Relaxed crystal structures

Hf3IrPt2Sn3 (I-4m2), relaxed in PBE:
{"group": "I-4m2", "cell": {"a": 4.515, "c": 19.165}, "sites": [["Ir", "2a", 0, 0, 0], ["Pt", "4e", 0, 0, 0.3329], ["Hf", "4f", 0, 0.5, 0.0817], ["Hf", "2d", 0, 0.5, 0.75], ["Sn", "2c", 0, 0.5, 0.25], ["Sn", "4f", 0, 0.5, 0.9177]]}

Hf2TaPt3Sn3 (I-4m2), relaxed in PBE:
{"group": "I-4m2", "cell": {"a": 4.492, "c": 19.08}, "sites": [["Ta", "2a", 0, 0, 0], ["Hf", "4e", 0, 0, 0.3333], ["Pt", "4f", 0, 0.5, 0.0812], ["Pt", "2d", 0, 0.5, 0.75], ["Sn", "2b", 0, 0, 0.5], ["Sn", "4e", 0, 0, 0.1653]]}

ScHf2Pt3Sn3 (I-4m2), no spin, relaxed in PBE:
{"group": "I-4m2", "cell": {"a": 4.526, "c": 19.215}, "sites": [["Sc", "2a", 0, 0, 0], ["Hf", "4e", 0, 0, 0.334], ["Pt", "4f", 0, 0.5, 0.0856], ["Pt", "2d", 0, 0.5, 0.75], ["Sn", "2b", 0, 0, 0.5], ["Sn", "4e", 0, 0, 0.1674]]}

Hf3IrPt2Sn3 (Imm2), no spin, relaxed in PBE:
{"group": "Imm2", "cell": {"a": 4.512, "b": 13.533, "c": 6.399}, "sites": [["Ir", "2a", 0, 0, 0], ["Pt", "4d", 0, 0.3333, -0.0026], ["Hf", "2b", 0, 0.5, 0.2525], ["Hf", "4d", 0, 0.1652, 0.246], ["Sn", "2b", 0, 0.5, 0.7456], ["Sn", "4d", 0, 0.1652, 0.7492]]}

LuHf2Pt3Sn3 (I-4m2), relaxed in PBE:
{"group": "I-4m2", "cell": {"a": 4.56, "c": 19.366}, "sites": [["Lu", "2a", 0, 0, 0], ["Hf", "4e", 0, 0, 0.3335], ["Pt", "4f", 0, 0.5, 0.0885], ["Pt", "2d", 0, 0.5, 0.75], ["Sn", "2b", 0, 0, 0.5], ["Sn", "4e", 0, 0, 0.1694]]}

LaPtSn (P-62m), no spin, relaxed in PBE:
{"group": "P-62m", "cell": {"a": 7.725, "c": 4.218}, "sites": [["La", "3f", 0.5866, 0, 0], ["Sn", "3g", 0.2492, 0, 0.5], ["Pt", "1a", 0, 0, 0], ["Pt", "2d", "1/3", "2/3", 0.5]]}

Zr3OsPt2Sn3 (P-62m), relaxed in PBE:
{"group": "P-62m", "cell": {"a": 7.268, "c": 3.931}, "sites": [["Zr", "3f", 0.6067, 0, 0], ["Sn", "3g", 0.2623, 0, 0.5], ["Os", "1a", 0, 0, 0], ["Pt", "2d", "1/3", "2/3", 0.5]]}

Hf3Ta3Pt7Sn7 (R3), relaxed in PBE:
{"group": "R3", "cell": {"a": 11.816, "c": 10.971}, "sites": [["Ta", "9b", 0.1414, 0.429, 0], ["Hf", "9b", 0.7124, 0.1387, -0.0042], ["Pt", "3a", 0, 0, 0.2689], ["Pt", "9b", 0.1363, 0.4222, 0.2455], ["Pt", "9b", 0.725, 0.1329, 0.2424], ["Sn", "3a", 0, 0, 0.5082], ["Sn", "9b", 0.155, 0.4393, 0.5028], ["Sn", "9b", 0.7168, 0.1611, 0.4869]]}
